Relaxed structures: MgLa2N2

In MgLa2N2, every Mg atom was replaced by Cu, Zn or Cd. Each began in the structure of MgLa2N2, and the atoms and the lattice relaxed within its symmetry.

MgLa2N2 (I4/mmm), relaxed in optB86b-vdW (VASP):
{"group": "I4/mmm", "cell": {"a": 3.75, "c": 13.638}, "sites": [["La", "4e", 0, 0, 0.3411], ["Mg", "2a", 0, 0, 0], ["N", "4e", 0, 0, 0.1618]]}

MgLa2N2 (I4/mmm), relaxed in SOGGA (VASP):
{"group": "I4/mmm", "cell": {"a": 3.725, "c": 13.499}, "sites": [["La", "4e", 0, 0, 0.3405], ["Mg", "2a", 0, 0, 0], ["N", "4e", 0, 0, 0.1627]]}

MgLa2N2 (I4/mmm), relaxed in r2SCAN+D3(BJ) (VASP):
{"group": "I4/mmm", "cell": {"a": 3.745, "c": 13.661}, "sites": [["La", "4e", 0, 0, 0.3413], ["Mg", "2a", 0, 0, 0], ["N", "4e", 0, 0, 0.161]]}

CuLa2N2 (I4/mmm), relaxed in PBEsol (our DFT code):
{"group": "I4/mmm", "cell": {"a": 3.746, "c": 12.019}, "sites": [["Cu", "2a", 0, 0, 0], ["La", "4e", 0, 0, 0.3515], ["N", "4e", 0, 0, 0.1554]]}

CuLa2N2 (I4/mmm), relaxed in optB86b-vdW (VASP):
{"group": "I4/mmm", "cell": {"a": 3.76, "c": 12.168}, "sites": [["Cu", "2a", 0, 0, 0], ["La", "4e", 0, 0, 0.3514], ["N", "4e", 0, 0, 0.1557]]}

CuLa2N2 (I4/mmm), relaxed in SOGGA (VASP):
{"group": "I4/mmm", "cell": {"a": 3.732, "c": 11.986}, "sites": [["Cu", "2a", 0, 0, 0], ["La", "4e", 0, 0, 0.3517], ["N", "4e", 0, 0, 0.1558]]}

CuLa2N2 (I4/mmm), relaxed in r2SCAN+D3(BJ) (VASP):
{"group": "I4/mmm", "cell": {"a": 3.761, "c": 12.097}, "sites": [["Cu", "2a", 0, 0, 0], ["La", "4e", 0, 0, 0.3516], ["N", "4e", 0, 0, 0.1555]]}

ZnLa2N2 (I4/mmm), relaxed in optB86b-vdW (VASP):
{"group": "I4/mmm", "cell": {"a": 3.749, "c": 12.717}, "sites": [["La", "4e", 0, 0, 0.3487], ["N", "4e", 0, 0, 0.1584], ["Zn", "2a", 0, 0, 0]]}

ZnLa2N2 (I4/mmm), relaxed in SOGGA (VASP):
{"group": "I4/mmm", "cell": {"a": 3.725, "c": 12.494}, "sites": [["La", "4e", 0, 0, 0.3488], ["N", "4e", 0, 0, 0.158], ["Zn", "2a", 0, 0, 0]]}

ZnLa2N2 (I4/mmm), relaxed in r2SCAN+D3(BJ) (VASP):
{"group": "I4/mmm", "cell": {"a": 3.75, "c": 12.663}, "sites": [["La", "4e", 0, 0, 0.3491], ["N", "4e", 0, 0, 0.1578], ["Zn", "2a", 0, 0, 0]]}

CdLa2N2 (I4/mmm), unstable to distortion according to a learned potential, relaxed in PBEsol (our DFT code) (doubtful: two programs disagree under PBEsol):
{"group": "I4/mmm", "cell": {"a": 3.704, "c": 13.753}, "sites": [["Cd", "2a", 0, 0, 0], ["La", "4e", 0, 0, 0.3422], ["N", "4e", 0, 0, 0.1688]]}

CdLa2N2 (I4/mmm), unstable to distortion according to a learned potential, relaxed in optB86b-vdW (VASP):
{"group": "I4/mmm", "cell": {"a": 3.698, "c": 14.194}, "sites": [["Cd", "2a", 0, 0, 0], ["La", "4e", 0, 0, 0.3414], ["N", "4e", 0, 0, 0.1716]]}

CdLa2N2 (I4/mmm), unstable to distortion according to a learned potential, relaxed in SOGGA (VASP):
{"group": "I4/mmm", "cell": {"a": 3.692, "c": 13.717}, "sites": [["Cd", "2a", 0, 0, 0], ["La", "4e", 0, 0, 0.3421], ["N", "4e", 0, 0, 0.1691]]}

CdLa2N2 (I4/mmm), unstable to distortion according to a learned potential, relaxed in r2SCAN+D3(BJ) (VASP):
{"group": "I4/mmm", "cell": {"a": 3.694, "c": 14.218}, "sites": [["Cd", "2a", 0, 0, 0], ["La", "4e", 0, 0, 0.3414], ["N", "4e", 0, 0, 0.1711]]}

ZnLa2N2 (I4/mmm), held on the lattice of MgLa2N2, relaxed in r2SCAN (our DFT code):
{"group": "I4/mmm", "cell": {"a": 3.765, "c": 13.761}, "sites": [["La", "4e", 0, 0, 0.3467], ["N", "4e", 0, 0, 0.1576], ["Zn", "2a", 0, 0, 0]]}

ZnLa2N2 (I4/mmm), held on the lattice of MgLa2N2, relaxed in PBEsol (our DFT code):
{"group": "I4/mmm", "cell": {"a": 3.737, "c": 13.528}, "sites": [["La", "4e", 0, 0, 0.346], ["N", "4e", 0, 0, 0.1573], ["Zn", "2a", 0, 0, 0]]}

ZnLa2N2 (I4/mmm), held on the lattice of MgLa2N2, relaxed in optB86b-vdW (VASP):
{"group": "I4/mmm", "cell": {"a": 3.75, "c": 13.639}, "sites": [["La", "4e", 0, 0, 0.3461], ["N", "4e", 0, 0, 0.1599], ["Zn", "2a", 0, 0, 0]]}

ZnLa2N2 (I4/mmm), held on the lattice of MgLa2N2, relaxed in SOGGA (VASP):
{"group": "I4/mmm", "cell": {"a": 3.725, "c": 13.499}, "sites": [["La", "4e", 0, 0, 0.3458], ["N", "4e", 0, 0, 0.1577], ["Zn", "2a", 0, 0, 0]]}

ZnLa2N2 (I4/mmm), held on the lattice of MgLa2N2, relaxed in r2SCAN+D3(BJ) (VASP):
{"group": "I4/mmm", "cell": {"a": 3.744, "c": 13.661}, "sites": [["La", "4e", 0, 0, 0.347], ["N", "4e", 0, 0, 0.1576], ["Zn", "2a", 0, 0, 0]]}
